Relaxed structures from a DFT study of these cases:
- Ni in place of one Al atom in the top plane of the Al-terminated Al3Ta(110) surface
- Ni in place of one Al atom 1.1 Å below the Al-terminated Al3Ta(110) surface
- Ni in place of one Al atom 4.0 Å below the Al-terminated Al3Ta(110) surface
- Ni in place of one Al atom 5.3 Å below the Al-terminated Al3Ta(110) surface

They can include metastable forms, forms that only their symmetry keeps from distorting, and reference structures, such as a clean host or a free molecule. Many lattices were held, and may come from another functional. Learned potentials proposed many of the starting structures, and made any amorphous part.

A slab (41 Al, 1 Ni and 12 Ta atoms), relaxed in rev-vdW-DF2 with the first 18 atoms held:
54
Lattice="8.5481 0 0 -4.2741 8.1571 0 0 0 24.4" pbc="T T F"
Al 2.137 1.359 5.5
Al 6.411 1.359 5.5
Al -2.137 4.079 5.5
Al 2.137 4.079 5.5
Al -2.137 6.798 5.5
Al 2.137 6.798 5.5
Ta 0 0 6.859
Al 4.274 0 6.859
Al 0 2.719 6.859
Ta 4.274 2.719 6.859
Ta 0 5.438 6.859
Al 4.274 5.438 6.859
Al 2.137 1.359 8.219
Al 6.411 1.359 8.219
Al -2.137 4.079 8.219
Al 2.137 4.079 8.219
Al -2.137 6.798 8.219
Al 2.137 6.798 8.219
Al 0.001 0 9.581
Ta 4.274 0 9.607
Ta 0 2.72 9.604
Al 4.279 2.719 9.589
Al -0.004 5.438 9.589
Ta 4.274 5.437 9.604
Al 2.137 1.36 10.945
Al 6.413 1.36 10.95
Al 2.137 4.078 10.944
Al 2.137 6.797 10.945
Al -2.137 4.078 10.957
Al -2.139 6.797 10.95
Ta 0 0 12.283
Al 4.275 0 12.329
Al 0.002 2.718 12.322
Ta 4.281 2.723 12.302
Ta -0.007 5.434 12.302
Al 4.274 5.439 12.322
Al 2.147 1.364 13.638
Al 2.137 4.078 13.64
Al 2.127 6.792 13.638
Al 6.417 1.342 13.653
Al -2.137 4.078 13.682
Al -2.142 6.815 13.653
Ta 4.274 0 15.034
Ta 0.032 2.691 15.01
Ta 4.242 5.466 15.01
Al 0 0 15.204
Al 4.366 2.76 15.268
Al -0.093 5.397 15.268
Ni -2.137 4.078 16.042
Al 2.163 1.32 16.265
Al 6.468 1.517 16.316
Al 2.137 4.078 16.275
Al -2.194 6.64 16.316
Al 2.111 6.837 16.266

A slab (41 Al, 1 Ni and 12 Ta atoms), relaxed in rev-vdW-DF2 with the first 18 atoms held:
54
Lattice="8.5481 0 0 -4.2741 8.1571 0 0 0 24.4" pbc="T T F"
Al 2.137 1.359 5.5
Al 6.411 1.359 5.5
Al -2.137 4.079 5.5
Al 2.137 4.079 5.5
Al -2.137 6.798 5.5
Al 2.137 6.798 5.5
Ta 0 0 6.859
Al 4.274 0 6.859
Al 0 2.719 6.859
Ta 4.274 2.719 6.859
Ta 0 5.438 6.859
Al 4.274 5.438 6.859
Al 2.137 1.359 8.219
Al 6.411 1.359 8.219
Al -2.137 4.079 8.219
Al 2.137 4.079 8.219
Al -2.137 6.798 8.219
Al 2.137 6.798 8.219
Al 0.001 0 9.585
Ta 4.274 0 9.61
Ta 0 2.719 9.605
Al 4.274 2.717 9.587
Al 0.001 5.44 9.587
Ta 4.274 5.438 9.605
Al 2.137 1.359 10.947
Al 6.412 1.359 10.947
Al -2.137 4.078 10.944
Al 2.137 4.078 10.944
Al -2.137 6.798 10.947
Al 2.138 6.798 10.948
Ta 0 0 12.288
Al 4.275 0 12.338
Al 0 2.721 12.317
Ta 4.274 2.714 12.301
Ta 0 5.443 12.301
Al 4.274 5.436 12.317
Al -2.137 4.078 13.637
Al 2.137 4.078 13.637
Al 2.094 1.352 13.652
Al 6.454 1.352 13.652
Al -2.18 6.805 13.652
Al 2.18 6.805 13.653
Ta 4.274 0 15.04
Ta 0 2.796 15.012
Ta 4.274 5.361 15.012
Ni 0 0 15.193
Al 4.273 2.673 15.233
Al -0.001 5.484 15.233
Al 1.977 1.31 16.251
Al 6.571 1.31 16.251
Al -2.138 4.079 16.262
Al 2.136 4.079 16.262
Al -2.297 6.847 16.251
Al 2.297 6.847 16.251

A slab (41 Al, 1 Ni and 12 Ta atoms), relaxed in rev-vdW-DF2 with the first 18 atoms held:
54
Lattice="8.5481 0 0 -4.2741 8.1571 0 0 0 24.4" pbc="T T F"
Al 2.137 1.359 5.5
Al 6.411 1.359 5.5
Al -2.137 4.079 5.5
Al 2.137 4.079 5.5
Al -2.137 6.798 5.5
Al 2.137 6.798 5.5
Ta 0 0 6.859
Al 4.274 0 6.859
Al 0 2.719 6.859
Ta 4.274 2.719 6.859
Ta 0 5.438 6.859
Al 4.274 5.438 6.859
Al 2.137 1.359 8.219
Al 6.411 1.359 8.219
Al -2.137 4.079 8.219
Al 2.137 4.079 8.219
Al -2.137 6.798 8.219
Al 2.137 6.798 8.219
Ta 4.274 0.005 9.598
Ta 0 2.714 9.598
Al 4.274 2.728 9.585
Al 0 5.438 9.595
Ta 4.274 5.438 9.593
Al 4.274 8.148 9.585
Al 2.137 1.36 10.932
Al 6.411 1.359 10.932
Al 2.191 4.101 10.954
Al 6.358 4.101 10.953
Al -2.19 6.775 10.953
Al 2.191 6.775 10.954
Ta 0 0.019 12.284
Al 0 2.738 12.308
Ta 4.274 2.7 12.284
Ta 0 5.438 12.293
Al 0 8.138 12.307
Ni 4.271 5.438 12.425
Al 2.137 1.359 13.624
Al 6.411 1.359 13.624
Al 2.202 4.1 13.599
Al 6.346 4.1 13.599
Al -2.202 6.776 13.599
Al 2.202 6.776 13.599
Ta 4.274 0.008 15.019
Ta 0 2.71 15.018
Al 0 5.438 15.149
Ta 4.274 5.438 15.052
Al 4.274 2.723 15.173
Al 4.274 8.152 15.173
Al 2.137 1.359 16.264
Al 6.411 1.359 16.264
Al -2.133 4.079 16.255
Al 2.134 4.079 16.255
Al -2.133 6.795 16.254
Al 2.134 6.796 16.255

A slab (41 Al, 1 Ni and 12 Ta atoms), relaxed in rev-vdW-DF2 with the first 18 atoms held:
54
Lattice="8.5481 0 0 -4.2741 8.1571 0 0 0 24.4" pbc="T T F"
Al 2.137 1.359 5.5
Al 6.411 1.359 5.5
Al -2.137 4.079 5.5
Al 2.137 4.079 5.5
Al -2.137 6.798 5.5
Al 2.137 6.798 5.5
Ta 0 0 6.859
Al 4.274 0 6.859
Al 0 2.719 6.859
Ta 4.274 2.719 6.859
Ta 0 5.438 6.859
Al 4.274 5.438 6.859
Al 2.137 1.359 8.219
Al 6.411 1.359 8.219
Al -2.137 4.079 8.219
Al 2.137 4.079 8.219
Al -2.137 6.798 8.219
Al 2.137 6.798 8.219
Al 0.002 0.001 9.586
Ta 4.274 0 9.592
Ta -0.016 2.699 9.574
Al 4.136 2.765 9.61
Al 0.138 5.393 9.61
Ta 4.289 5.459 9.573
Al 6.407 1.344 10.918
Al 2.137 1.462 10.929
Al -2.138 4.079 10.913
Ni 2.137 4.079 10.893
Al 2.138 6.696 10.929
Al -2.132 6.814 10.918
Al 0.107 2.76 12.247
Al 4.169 5.398 12.247
Ta 0 0 12.287
Al 4.276 0 12.287
Ta 4.297 2.697 12.298
Ta -0.024 5.46 12.298
Al 2.137 4.079 13.477
Al 2.144 1.355 13.614
Al 6.436 1.365 13.596
Al -2.137 4.079 13.589
Al -2.162 6.793 13.595
Al 2.131 6.802 13.615
Ta 4.274 0 15.008
Ta 0.005 2.719 14.988
Ta 4.269 5.439 14.988
Al 0 0 15.167
Al 4.277 2.718 15.167
Al -0.003 5.439 15.167
Al 2.131 1.359 16.249
Al 6.418 1.363 16.241
Al -2.137 4.079 16.237
Al 2.137 4.078 16.17
Al -2.143 6.794 16.241
Al 2.143 6.799 16.25
